Relaxed structures from a DFT study of an adlayer of RhCp on Si-terminated MnP-type RhSi(011) (axes b < a < c)

They can include metastable forms and reference structures, such as a clean host or a free molecule. Learned potentials proposed many of the starting structures, and made any amorphous part.

A slab (C20H20Rh52Si48), relaxed in rev-vdW-DF2 with the first 48 atoms held:
140
Lattice="13.2151 0 0 -5.5688 11.9845 0 0 0 27.5" pbc="T T F"
Si 12.645 1.027 6
Si 5.431 1.414 6
Si 7.949 4.023 6
Si 0.735 4.41 6
Si 3.253 7.019 6
Si 9.255 7.406 6
Si -1.443 10.016 6
Si 4.559 10.403 6
Rh 10.353 0.718 6.726
Rh 1.421 2.201 6.726
Rh 5.657 3.714 6.726
Rh 9.94 5.197 6.726
Rh 0.961 6.71 6.726
Rh 5.244 8.194 6.726
Rh -3.735 9.707 6.726
Rh 0.548 11.19 6.726
Rh 3.475 0.243 6.992
Rh 7.711 1.756 6.992
Rh -1.221 3.239 6.992
Rh 3.015 4.752 6.992
Rh 7.298 6.235 6.992
Rh -1.681 7.748 6.992
Rh 2.602 9.231 6.992
Rh 6.838 10.744 6.992
Si 3.701 2.543 7.718
Si 9.702 2.93 7.718
Si -0.995 5.539 7.718
Si 5.006 5.926 7.718
Si 7.524 8.535 7.718
Si 0.31 8.922 7.718
Si 2.828 11.531 7.718
Si -4.386 11.918 7.718
Si 0.161 2.173 8.795
Si 6.162 2.559 8.795
Si 8.68 5.169 8.795
Si 1.466 5.556 8.795
Si 3.984 8.165 8.795
Si -3.23 8.552 8.795
Si -0.712 11.161 8.795
Si 5.289 11.548 8.795
Rh 6.848 0.35 9.521
Rh 11.084 1.863 9.521
Rh 2.152 3.346 9.521
Rh 6.388 4.859 9.521
Rh -2.544 6.343 9.521
Rh 1.692 7.856 9.521
Rh 5.975 9.339 9.521
Rh -3.004 10.852 9.521
Rh 8.439 2.934 9.717
Rh 3.743 5.93 9.716
Rh -0.953 8.926 9.717
Rh 7.566 11.922 9.716
Rh 4.226 1.385 9.751
Rh -0.47 4.382 9.751
Rh 8.05 7.378 9.75
Rh 3.353 10.374 9.751
Si 9.138 0.715 10.429
Si 4.442 3.71 10.428
Si -0.254 6.707 10.429
Si 8.265 9.703 10.428
Si 1.942 1.058 10.503
Si 10.461 4.054 10.504
Si 5.765 7.051 10.502
Si 1.069 10.047 10.504
Si 5.578 0.383 11.682
Si 11.63 0.763 11.662
Si 0.881 3.38 11.681
Si 6.934 3.759 11.663
Si 9.401 6.375 11.682
Si 2.237 6.756 11.662
Si 4.704 9.373 11.681
Si -2.458 9.752 11.663
Rh 7.655 1.537 12.096
Rh 2.959 4.533 12.096
Rh -1.737 7.529 12.096
Rh 6.782 10.525 12.096
Rh 3.255 0.098 12.3
Rh 11.775 3.095 12.301
Rh 7.079 6.09 12.299
Rh 2.383 9.087 12.301
Rh 4.927 2.566 12.424
Rh 0.231 5.564 12.425
Rh 8.751 8.558 12.424
Rh 4.055 11.556 12.425
Rh 0.674 1.114 12.474
Rh 9.194 4.11 12.475
Rh 4.497 7.106 12.474
Rh -0.198 10.102 12.475
Si 9.879 1.873 13.2
Si 2.664 2.274 13.228
Si 5.181 4.869 13.198
Si -2.031 5.272 13.232
Si 0.487 7.865 13.199
Si 6.488 8.266 13.226
Si -4.211 10.861 13.2
Si 1.792 11.264 13.232
Rh 8.322 0.859 14.649
Rh 3.628 3.851 14.647
Rh -1.069 6.85 14.649
Rh 7.451 9.842 14.646
H 6.958 3.276 15.586
H -2.475 9.243 15.586
H 12.084 0.431 15.683
H 0.959 4.315 15.733
H 2.653 6.418 15.661
H 4.783 10.343 15.714
H 5.663 0.926 15.873
H 9.492 6.87 15.889
C 7.392 2.361 15.986
C 2.897 5.421 16.024
C -2.021 8.338 15.987
C 6.739 11.41 16.035
C 6.704 1.108 16.133
C 1.997 4.3 16.061
C -2.684 7.073 16.142
C 5.817 10.306 16.052
C 8.738 2.182 16.44
C -0.669 8.186 16.433
H 0.087 8.969 16.447
H 9.509 2.949 16.461
C 4.165 4.985 16.53
C 7.994 10.944 16.547
C 2.718 3.178 16.589
H 5.055 5.601 16.639
C 6.512 9.165 16.574
C 7.638 0.156 16.665
C -1.729 6.14 16.67
H 6.086 8.177 16.731
H -4.321 11.541 16.67
C 8.895 0.818 16.845
H 2.313 2.184 16.761
C -0.483 6.827 16.84
C 4.059 3.598 16.866
H -1.92 5.099 16.92
C 7.858 9.556 16.866
H 1.856 11.103 16.91
H 9.799 0.371 17.249
H 0.432 6.398 17.24
H 4.848 2.982 17.287
H 8.632 8.92 17.286

A slab (C20H20Rh52Si48), relaxed in rev-vdW-DF2 with the first 48 atoms held:
140
Lattice="13.2151 0 0 -5.5688 11.9845 0 0 0 27.5" pbc="T T F"
Si 12.645 1.027 6
Si 5.431 1.414 6
Si 7.949 4.023 6
Si 0.735 4.41 6
Si 3.253 7.019 6
Si 9.255 7.406 6
Si -1.443 10.016 6
Si 4.559 10.403 6
Rh 10.353 0.718 6.726
Rh 1.421 2.201 6.726
Rh 5.657 3.714 6.726
Rh 9.94 5.197 6.726
Rh 0.961 6.71 6.726
Rh 5.244 8.194 6.726
Rh -3.735 9.707 6.726
Rh 0.548 11.19 6.726
Rh 3.475 0.243 6.992
Rh 7.711 1.756 6.992
Rh -1.221 3.239 6.992
Rh 3.015 4.752 6.992
Rh 7.298 6.235 6.992
Rh -1.681 7.748 6.992
Rh 2.602 9.231 6.992
Rh 6.838 10.744 6.992
Si 3.701 2.543 7.718
Si 9.702 2.93 7.718
Si -0.995 5.539 7.718
Si 5.006 5.926 7.718
Si 7.524 8.535 7.718
Si 0.31 8.922 7.718
Si 2.828 11.531 7.718
Si -4.386 11.918 7.718
Si 0.161 2.173 8.795
Si 6.162 2.559 8.795
Si 8.68 5.169 8.795
Si 1.466 5.556 8.795
Si 3.984 8.165 8.795
Si -3.23 8.552 8.795
Si -0.712 11.161 8.795
Si 5.289 11.548 8.795
Rh 6.848 0.35 9.521
Rh 11.084 1.863 9.521
Rh 2.152 3.346 9.521
Rh 6.388 4.859 9.521
Rh -2.544 6.343 9.521
Rh 1.692 7.856 9.521
Rh 5.975 9.339 9.521
Rh -3.004 10.852 9.521
Rh 8.439 2.934 9.717
Rh 3.743 5.93 9.717
Rh -0.953 8.926 9.716
Rh 7.566 11.923 9.717
Rh 4.226 1.386 9.751
Rh -0.47 4.381 9.75
Rh 8.049 7.378 9.751
Rh 3.354 10.374 9.75
Si 9.138 0.715 10.43
Si 4.442 3.711 10.43
Si -0.254 6.707 10.429
Si 8.264 9.704 10.429
Si 1.942 1.058 10.503
Si 10.461 4.054 10.503
Si 5.765 7.051 10.504
Si 1.069 10.047 10.501
Si 5.576 0.384 11.68
Si 11.629 0.763 11.665
Si 0.881 3.379 11.682
Si 6.933 3.76 11.662
Si 9.399 6.376 11.68
Si 2.238 6.754 11.664
Si 4.705 9.371 11.682
Si -2.458 9.752 11.66
Rh 7.654 1.536 12.096
Rh 2.959 4.532 12.098
Rh -1.738 7.529 12.096
Rh 6.782 10.526 12.097
Rh 3.256 0.099 12.301
Rh 11.774 3.093 12.3
Rh 7.078 6.091 12.302
Rh 2.383 9.085 12.298
Rh 4.928 2.567 12.426
Rh 0.231 5.562 12.424
Rh 8.75 8.56 12.424
Rh 4.055 11.554 12.425
Rh 0.675 1.114 12.475
Rh 9.193 4.11 12.473
Rh 4.498 7.106 12.476
Rh -0.199 10.101 12.472
Si 9.875 1.874 13.204
Si 2.664 2.276 13.232
Si 5.183 4.869 13.201
Si -2.032 5.27 13.224
Si 0.485 7.865 13.199
Si 6.487 8.27 13.233
Si -4.208 10.861 13.197
Si 1.792 11.261 13.219
Rh 8.322 0.852 14.646
Rh -1.068 6.846 14.646
Rh 7.458 9.846 14.649
Rh 3.628 3.853 14.65
H 11.345 0.069 15.58
H 2.145 6.197 15.591
H 5.653 1.459 15.655
H 7.494 3.434 15.748
H 9.492 7.458 15.691
H -1.892 9.446 15.706
H 0.989 3.785 15.934
C 6.673 1.354 16.021
C 2.638 5.313 15.992
C -2.696 7.367 16.04
C -1.722 8.426 16.047
H 4.877 9.554 16.042
C 6.367 11.237 15.989
C 7.653 2.406 16.068
C 2.024 4.027 16.167
C 5.892 9.903 16.224
H 0.743 0.179 16.31
C 4.002 5.214 16.419
H 4.729 6.024 16.417
C 7.749 11.286 16.363
C 7.287 0.161 16.524
C 8.866 1.854 16.597
C -2.063 6.188 16.555
C -0.496 7.893 16.566
H 1.235 11.177 16.632
C 3.021 3.132 16.684
H 10.678 5.218 16.691
H 0.43 8.444 16.709
C 6.991 9.124 16.719
H 9.793 2.396 16.769
C 4.243 3.865 16.831
C 8.139 9.978 16.8
C 8.644 0.465 16.864
H 2.873 2.086 16.943
C -0.703 6.509 16.865
H 6.956 8.076 17.009
H 5.178 3.472 17.22
H -4.093 9.69 17.16
H 0.035 5.831 17.285
H 3.801 11.757 17.282

A slab (C25H25Rh53Si48), relaxed in rev-vdW-DF2 with the first 48 atoms held:
151
Lattice="13.2151 0 0 -5.5688 11.9845 0 0 0 27.5" pbc="T T F"
Si 12.645 1.027 6
Si 5.431 1.414 6
Si 7.949 4.023 6
Si 0.735 4.41 6
Si 3.253 7.019 6
Si 9.255 7.406 6
Si -1.443 10.016 6
Si 4.559 10.403 6
Rh 10.353 0.718 6.726
Rh 1.421 2.201 6.726
Rh 5.657 3.714 6.726
Rh 9.94 5.197 6.726
Rh 0.961 6.71 6.726
Rh 5.244 8.194 6.726
Rh -3.735 9.707 6.726
Rh 0.548 11.19 6.726
Rh 3.475 0.243 6.992
Rh 7.711 1.756 6.992
Rh -1.221 3.239 6.992
Rh 3.015 4.752 6.992
Rh 7.298 6.235 6.992
Rh -1.681 7.748 6.992
Rh 2.602 9.231 6.992
Rh 6.838 10.744 6.992
Si 3.701 2.543 7.718
Si 9.702 2.93 7.718
Si -0.995 5.539 7.718
Si 5.006 5.926 7.718
Si 7.524 8.535 7.718
Si 0.31 8.922 7.718
Si 2.828 11.531 7.718
Si -4.386 11.918 7.718
Si 0.161 2.173 8.795
Si 6.162 2.559 8.795
Si 8.68 5.169 8.795
Si 1.466 5.556 8.795
Si 3.984 8.165 8.795
Si -3.23 8.552 8.795
Si -0.712 11.161 8.795
Si 5.289 11.548 8.795
Rh 6.848 0.35 9.521
Rh 11.084 1.863 9.521
Rh 2.152 3.346 9.521
Rh 6.388 4.859 9.521
Rh -2.544 6.343 9.521
Rh 1.692 7.856 9.521
Rh 5.975 9.339 9.521
Rh -3.004 10.852 9.521
Rh 4.232 1.39 9.747
Rh 8.441 2.947 9.73
Rh -0.473 4.388 9.735
Rh 3.752 5.93 9.734
Rh 3.359 10.38 9.741
Rh 7.568 11.912 9.713
Rh 8.038 7.368 9.772
Rh -0.947 8.931 9.769
Si 9.116 0.719 10.422
Si 4.443 3.715 10.444
Si 8.276 9.682 10.445
Si 1.946 1.058 10.473
Si 10.452 4.066 10.472
Si -0.276 6.707 10.462
Si 1.064 10.094 10.472
Si 5.783 7.018 10.567
Si 11.636 0.742 11.627
Si 9.352 6.412 11.624
Si 4.719 9.379 11.633
Si 5.605 0.368 11.714
Si 0.911 3.385 11.658
Si 6.896 3.791 11.671
Si 2.289 6.765 11.65
Si -2.438 9.75 11.68
Rh 7.637 1.535 12.102
Rh 2.976 4.547 12.149
Rh 6.789 10.522 12.082
Rh -1.421 3.092 12.232
Rh -1.764 7.509 12.203
Rh 2.404 9.096 12.168
Rh 3.262 0.102 12.273
Rh 0.67 1.115 12.44
Rh 4.935 2.571 12.432
Rh 0.291 5.573 12.439
Rh 4.048 11.561 12.41
Rh 9.143 4.117 12.455
Rh 7.105 6.102 12.495
Rh 4.529 7.134 12.53
Rh 8.753 8.583 12.54
Rh -0.181 10.089 12.471
Si 9.932 1.884 13.132
Si -1.932 5.201 13.079
Si 0.448 7.848 13.132
Si 2.664 2.271 13.156
Si -4.196 10.896 13.164
Si 5.148 4.876 13.314
Si 6.464 8.373 13.311
Si 1.847 11.166 13.456
Rh 9.614 6.379 14.149
Rh 8.409 0.994 14.614
Rh 3.651 3.701 14.711
Rh 1.389 9.187 14.715
Rh 7.395 10.09 14.664
H 12.548 0.974 15.166
H 6.157 2.644 15.275
H 8.614 3.718 15.387
H 3.631 7.497 15.443
H 4.898 11.303 15.482
H -2.879 8.836 15.581
C 12.576 0.031 15.715
H -1.182 6.724 15.717
C 7.017 2.208 15.78
H 1.16 6.463 15.791
C -3.153 7.806 15.796
H 1.581 1.889 15.94
C 8.324 2.789 15.861
C -2.258 6.688 15.865
C 2.791 7.995 15.925
C 5.895 11.122 15.886
H 7.829 7.884 16.03
H 1.122 4.508 16.098
C 8.745 7.307 16.055
C 1.479 7.448 16.115
C 2.322 2.634 16.209
C 10.188 5.512 16.155
C 2.079 4.036 16.299
H 10.591 4.51 16.283
C 8.819 5.906 16.263
C 7.06 0.944 16.445
C -5.076 11.431 16.366
H -4.072 11.842 16.421
H 6.226 0.253 16.531
C 3.695 2.399 16.542
H 7.971 5.269 16.491
C 2.799 9.312 16.491
H 3.648 9.982 16.51
H 4.186 1.429 16.559
C 9.179 1.869 16.551
C 3.292 4.672 16.722
C 6.343 10.007 16.672
H 10.233 2.009 16.781
C 0.674 8.441 16.753
C 8.393 0.731 16.914
C 4.288 3.659 16.876
H 3.42 5.729 16.933
H 5.734 9.171 17.008
C 1.497 9.583 16.998
C 7.727 10.201 16.958
H -0.366 8.337 17.052
H 5.309 3.812 17.215
H 8.36 9.54 17.543
H 1.182 10.476 17.528
H 3.182 11.865 17.486

A slab (C25H25Rh53Si48), relaxed in rev-vdW-DF2 with the first 48 atoms held:
151
Lattice="13.2151 0 0 -5.5688 11.9845 0 0 0 27.5" pbc="T T F"
Si 12.645 1.027 6
Si 5.431 1.414 6
Si 7.949 4.023 6
Si 0.735 4.41 6
Si 3.253 7.019 6
Si 9.255 7.406 6
Si -1.443 10.016 6
Si 4.559 10.403 6
Rh 10.353 0.718 6.726
Rh 1.421 2.201 6.726
Rh 5.657 3.714 6.726
Rh 9.94 5.197 6.726
Rh 0.961 6.71 6.726
Rh 5.244 8.194 6.726
Rh -3.735 9.707 6.726
Rh 0.548 11.19 6.726
Rh 3.475 0.243 6.992
Rh 7.711 1.756 6.992
Rh -1.221 3.239 6.992
Rh 3.015 4.752 6.992
Rh 7.298 6.235 6.992
Rh -1.681 7.748 6.992
Rh 2.602 9.231 6.992
Rh 6.838 10.744 6.992
Si 3.701 2.543 7.718
Si 9.702 2.93 7.718
Si -0.995 5.539 7.718
Si 5.006 5.926 7.718
Si 7.524 8.535 7.718
Si 0.31 8.922 7.718
Si 2.828 11.531 7.718
Si -4.386 11.918 7.718
Si 0.161 2.173 8.795
Si 6.162 2.559 8.795
Si 8.68 5.169 8.795
Si 1.466 5.556 8.795
Si 3.984 8.165 8.795
Si -3.23 8.552 8.795
Si -0.712 11.161 8.795
Si 5.289 11.548 8.795
Rh 6.848 0.35 9.521
Rh 11.084 1.863 9.521
Rh 2.152 3.346 9.521
Rh 6.388 4.859 9.521
Rh -2.544 6.343 9.521
Rh 1.692 7.856 9.521
Rh 5.975 9.339 9.521
Rh -3.004 10.852 9.521
Rh 4.233 1.389 9.748
Rh 8.441 2.946 9.727
Rh -0.474 4.388 9.736
Rh 3.75 5.927 9.735
Rh 3.359 10.382 9.738
Rh 7.567 11.913 9.713
Rh 8.039 7.367 9.77
Rh -0.946 8.93 9.768
Si 9.119 0.717 10.427
Si 4.442 3.714 10.446
Si 8.277 9.684 10.443
Si 1.947 1.056 10.473
Si 10.449 4.064 10.476
Si -0.276 6.707 10.463
Si 1.058 10.097 10.472
Si 5.785 7.018 10.557
Si 11.628 0.744 11.632
Si 9.352 6.41 11.621
Si 2.284 6.756 11.646
Si 4.721 9.382 11.632
Si 5.607 0.361 11.719
Si 0.908 3.383 11.659
Si 6.894 3.787 11.668
Si -2.433 9.753 11.686
Rh 7.635 1.538 12.091
Rh 2.412 9.086 12.141
Rh 6.787 10.523 12.079
Rh -1.425 3.089 12.234
Rh 2.976 4.541 12.157
Rh -1.763 7.511 12.201
Rh 3.262 0.096 12.278
Rh 0.666 1.11 12.437
Rh 4.934 2.565 12.43
Rh 0.288 5.569 12.439
Rh 4.048 11.567 12.427
Rh 9.142 4.114 12.464
Rh 7.106 6.091 12.491
Rh 4.532 7.124 12.511
Rh 8.751 8.583 12.535
Rh -0.167 10.082 12.49
Si -1.936 5.198 13.077
Si 0.445 7.84 13.146
Si 9.925 1.888 13.168
Si 2.659 2.262 13.154
Si -4.21 10.894 13.172
Si 5.14 4.861 13.326
Si 6.467 8.355 13.293
Si 1.855 11.139 13.457
Rh 9.61 6.391 14.137
Rh 8.335 1.023 14.612
Rh 3.635 3.67 14.722
Rh 1.521 9.1 14.702
Rh 7.367 10.061 14.663
H 2.657 6.498 15.093
H 12.326 0.905 15.171
H 7.336 3.659 15.193
H 4.324 8.592 15.341
H 5.615 1.608 15.358
H 4.799 11.096 15.529
H -1.262 7.298 15.591
H -3.382 8.932 15.616
C 7.525 2.725 15.72
C 2.457 7.392 15.679
C 6.859 11.952 15.718
C 6.603 1.628 15.811
C -2.284 6.989 15.793
C -3.411 7.865 15.805
C 3.349 8.509 15.817
H 1.235 2.247 15.862
C 5.813 10.985 15.909
H 1.307 4.915 16.098
C 10.466 5.659 16.077
C 8.642 7.079 16.095
H 7.621 7.444 16.148
C 2.1 2.828 16.171
H -2.125 4.771 16.163
C 2.138 4.247 16.305
C 9.049 5.724 16.255
C 8.728 2.337 16.401
C 1.282 7.678 16.444
C -5.176 11.452 16.352
H -4.207 11.945 16.391
H 3.687 1.271 16.512
C 3.394 2.319 16.516
H 9.628 2.933 16.517
H 8.394 4.9 16.51
C 7.226 0.588 16.562
H 0.441 7.01 16.604
C 2.726 9.468 16.666
C 6.353 9.904 16.686
C 3.443 4.617 16.772
H 1.201 11.615 16.789
C 8.543 1.016 16.916
C 4.219 3.426 16.899
C 7.726 10.19 16.945
H 3.775 5.623 17.011
C 1.438 8.974 17.031
H 5.805 9.036 17.044
H 3.159 10.413 16.969
H 5.244 3.365 17.25
H 9.274 0.466 17.503
H 8.409 9.569 17.517
H 0.723 9.459 17.691

A slab (C25H25Rh53Si48), relaxed in rev-vdW-DF2 with the first 48 atoms held:
151
Lattice="13.2151 0 0 -5.5688 11.9845 0 0 0 27.5" pbc="T T F"
Si 12.645 1.027 6
Si 5.431 1.414 6
Si 7.949 4.023 6
Si 0.735 4.41 6
Si 3.253 7.019 6
Si 9.255 7.406 6
Si -1.443 10.016 6
Si 4.559 10.403 6
Rh 10.353 0.718 6.726
Rh 1.421 2.201 6.726
Rh 5.657 3.714 6.726
Rh 9.94 5.197 6.726
Rh 0.961 6.71 6.726
Rh 5.244 8.194 6.726
Rh -3.735 9.707 6.726
Rh 0.548 11.19 6.726
Rh 3.475 0.243 6.992
Rh 7.711 1.756 6.992
Rh -1.221 3.239 6.992
Rh 3.015 4.752 6.992
Rh 7.298 6.235 6.992
Rh -1.681 7.748 6.992
Rh 2.602 9.231 6.992
Rh 6.838 10.744 6.992
Si 3.701 2.543 7.718
Si 9.702 2.93 7.718
Si -0.995 5.539 7.718
Si 5.006 5.926 7.718
Si 7.524 8.535 7.718
Si 0.31 8.922 7.718
Si 2.828 11.531 7.718
Si -4.386 11.918 7.718
Si 0.161 2.173 8.795
Si 6.162 2.559 8.795
Si 8.68 5.169 8.795
Si 1.466 5.556 8.795
Si 3.984 8.165 8.795
Si -3.23 8.552 8.795
Si -0.712 11.161 8.795
Si 5.289 11.548 8.795
Rh 6.848 0.35 9.521
Rh 11.084 1.863 9.521
Rh 2.152 3.346 9.521
Rh 6.388 4.859 9.521
Rh -2.544 6.343 9.521
Rh 1.692 7.856 9.521
Rh 5.975 9.339 9.521
Rh -3.004 10.852 9.521
Rh 4.233 1.389 9.748
Rh 8.441 2.947 9.726
Rh -0.474 4.388 9.736
Rh 3.751 5.928 9.735
Rh 3.359 10.382 9.738
Rh 7.567 11.913 9.712
Rh 8.039 7.368 9.771
Rh -0.946 8.931 9.768
Si 9.12 0.717 10.427
Si 4.442 3.715 10.446
Si 8.277 9.684 10.443
Si 1.947 1.057 10.473
Si 10.449 4.064 10.477
Si -0.276 6.708 10.464
Si 1.058 10.097 10.472
Si 5.785 7.018 10.559
Si 11.629 0.747 11.632
Si 9.353 6.412 11.622
Si 2.285 6.76 11.646
Si 4.722 9.385 11.632
Si 5.608 0.364 11.718
Si 0.908 3.386 11.659
Si 6.894 3.79 11.669
Si -2.432 9.755 11.686
Rh 7.634 1.541 12.09
Rh 2.412 9.089 12.142
Rh 6.787 10.526 12.079
Rh -1.425 3.091 12.235
Rh 2.976 4.543 12.155
Rh -1.762 7.513 12.202
Rh 3.263 0.099 12.278
Rh 0.667 1.113 12.436
Rh 4.934 2.569 12.431
Rh 0.29 5.573 12.441
Rh 4.048 11.571 12.43
Rh 9.142 4.117 12.465
Rh 7.107 6.095 12.493
Rh 4.533 7.128 12.513
Rh 8.752 8.586 12.536
Rh -0.167 10.085 12.49
Si -1.935 5.201 13.078
Si 9.925 1.891 13.17
Si 2.659 2.266 13.153
Si 0.447 7.844 13.15
Si -4.208 10.897 13.169
Si 5.141 4.865 13.326
Si 6.468 8.361 13.297
Si 1.854 11.148 13.455
Rh 9.611 6.395 14.139
Rh 8.328 1.035 14.612
Rh 3.631 3.678 14.72
Rh 1.524 9.109 14.702
Rh 7.371 10.071 14.663
H 2.693 6.525 15.097
H 12.354 0.925 15.156
H 7.331 3.675 15.182
H 5.603 1.629 15.342
H 4.334 8.64 15.342
H 4.816 11.134 15.542
H -1.253 7.273 15.598
H -3.353 8.936 15.613
C 7.514 2.742 15.711
C 2.482 7.417 15.681
C 6.884 11.975 15.709
C 6.589 1.647 15.799
C -2.279 6.979 15.797
C -3.395 7.869 15.805
C 3.361 8.546 15.817
H 1.217 2.272 15.851
C 5.832 11.017 15.914
H 1.305 4.94 16.081
C 10.453 5.655 16.083
C 8.647 7.098 16.094
H 7.631 7.477 16.143
C 2.085 2.848 16.162
H -2.149 4.759 16.17
C 2.131 4.268 16.295
C 9.037 5.738 16.257
C -5.149 11.469 16.337
C 8.712 2.353 16.401
C 1.303 7.691 16.446
H -4.177 11.954 16.362
H 3.662 1.282 16.513
C 3.374 2.332 16.515
H 9.613 2.948 16.521
H 8.37 4.923 16.511
C 7.205 0.608 16.556
H 0.47 7.013 16.607
C 2.725 9.498 16.665
C 6.37 9.937 16.693
C 3.435 4.63 16.768
H 1.176 11.636 16.782
C 8.52 1.034 16.918
C 4.203 3.434 16.901
C 7.747 10.214 16.94
H 3.772 5.634 17.009
C 1.444 8.99 17.03
H 3.147 10.45 16.964
H 5.817 9.076 17.061
H 5.226 3.367 17.258
H 9.247 0.484 17.51
H 8.43 9.591 17.511
H 0.722 9.468 17.689

A slab (C25H25Rh53Si48), relaxed in rev-vdW-DF2 with the first 48 atoms held:
151
Lattice="13.2151 0 0 -5.5688 11.9845 0 0 0 27.5" pbc="T T F"
Si 12.645 1.027 6
Si 5.431 1.414 6
Si 7.949 4.023 6
Si 0.735 4.41 6
Si 3.253 7.019 6
Si 9.255 7.406 6
Si -1.443 10.016 6
Si 4.559 10.403 6
Rh 10.353 0.718 6.726
Rh 1.421 2.201 6.726
Rh 5.657 3.714 6.726
Rh 9.94 5.197 6.726
Rh 0.961 6.71 6.726
Rh 5.244 8.194 6.726
Rh -3.735 9.707 6.726
Rh 0.548 11.19 6.726
Rh 3.475 0.243 6.992
Rh 7.711 1.756 6.992
Rh -1.221 3.239 6.992
Rh 3.015 4.752 6.992
Rh 7.298 6.235 6.992
Rh -1.681 7.748 6.992
Rh 2.602 9.231 6.992
Rh 6.838 10.744 6.992
Si 3.701 2.543 7.718
Si 9.702 2.93 7.718
Si -0.995 5.539 7.718
Si 5.006 5.926 7.718
Si 7.524 8.535 7.718
Si 0.31 8.922 7.718
Si 2.828 11.531 7.718
Si -4.386 11.918 7.718
Si 0.161 2.173 8.795
Si 6.162 2.559 8.795
Si 8.68 5.169 8.795
Si 1.466 5.556 8.795
Si 3.984 8.165 8.795
Si -3.23 8.552 8.795
Si -0.712 11.161 8.795
Si 5.289 11.548 8.795
Rh 6.848 0.35 9.521
Rh 11.084 1.863 9.521
Rh 2.152 3.346 9.521
Rh 6.388 4.859 9.521
Rh -2.544 6.343 9.521
Rh 1.692 7.856 9.521
Rh 5.975 9.339 9.521
Rh -3.004 10.852 9.521
Rh 4.233 1.39 9.747
Rh 8.441 2.948 9.73
Rh -0.473 4.388 9.735
Rh 3.752 5.93 9.734
Rh 3.359 10.379 9.742
Rh 7.568 11.912 9.713
Rh 8.038 7.368 9.771
Rh -0.946 8.931 9.769
Si 9.115 0.72 10.422
Si 4.443 3.715 10.444
Si 8.276 9.682 10.444
Si 1.946 1.059 10.472
Si 10.452 4.067 10.473
Si -0.275 6.707 10.462
Si 1.064 10.093 10.473
Si 5.783 7.018 10.567
Si 11.637 0.741 11.626
Si 9.354 6.412 11.623
Si 4.718 9.378 11.634
Si 5.606 0.366 11.715
Si 0.911 3.386 11.658
Si 6.897 3.791 11.671
Si 2.289 6.765 11.651
Si -2.438 9.75 11.68
Rh 7.637 1.536 12.104
Rh 2.978 4.546 12.15
Rh 6.788 10.521 12.081
Rh -1.421 3.093 12.233
Rh -1.764 7.509 12.202
Rh 2.403 9.095 12.172
Rh 3.262 0.102 12.271
Rh 0.67 1.115 12.44
Rh 4.938 2.571 12.431
Rh 0.291 5.572 12.439
Rh 4.047 11.56 12.409
Rh 9.144 4.119 12.456
Rh 7.106 6.103 12.493
Rh 4.529 7.134 12.529
Rh 8.753 8.583 12.538
Rh -0.181 10.088 12.472
Si 9.93 1.884 13.124
Si -1.932 5.201 13.083
Si 0.449 7.846 13.132
Si 2.666 2.271 13.153
Si -4.197 10.897 13.163
Si 5.152 4.877 13.314
Si 6.464 8.372 13.309
Si 1.847 11.166 13.463
Rh 9.616 6.386 14.15
Rh 8.42 0.99 14.616
Rh 3.659 3.698 14.709
Rh 1.38 9.187 14.718
Rh 7.398 10.085 14.662
H 12.559 0.966 15.177
H 6.261 2.752 15.308
H 8.775 3.701 15.398
H 3.588 7.465 15.47
H 4.902 11.298 15.476
H -2.966 8.876 15.57
C 12.581 0.021 15.722
H -1.19 6.835 15.701
C 7.104 2.274 15.803
C -3.2 7.837 15.789
H 1.59 1.875 15.92
C 8.441 2.787 15.872
H 1.1 6.48 15.855
C -2.262 6.756 15.857
C 2.759 7.987 15.946
C 5.897 11.114 15.883
H 7.782 7.831 16.036
H 1.124 4.496 16.08
C 8.719 7.289 16.056
C 2.326 2.623 16.196
C 10.232 5.553 16.158
C 1.438 7.467 16.152
C 2.079 4.024 16.288
H 10.674 4.568 16.294
C 8.849 5.894 16.271
C -5.075 11.414 16.375
H -4.07 11.824 16.438
C 7.092 1.005 16.462
H 4.192 1.422 16.549
C 9.256 1.823 16.548
C 3.699 2.39 16.534
H 8.028 5.224 16.506
C 2.793 9.315 16.485
H 3.654 9.971 16.485
H 6.227 0.356 16.559
C 3.288 4.662 16.72
C 6.338 9.994 16.666
H 10.318 1.911 16.765
C 0.653 8.489 16.77
C 8.418 0.725 16.917
C 4.287 3.65 16.877
H 3.411 5.717 16.937
H 5.726 9.158 16.996
C 1.496 9.621 16.989
C 7.722 10.182 16.959
H -0.388 8.411 17.073
H 5.305 3.805 17.224
H 8.35 9.516 17.543
H 1.196 10.531 17.496
H 3.17 11.841 17.483
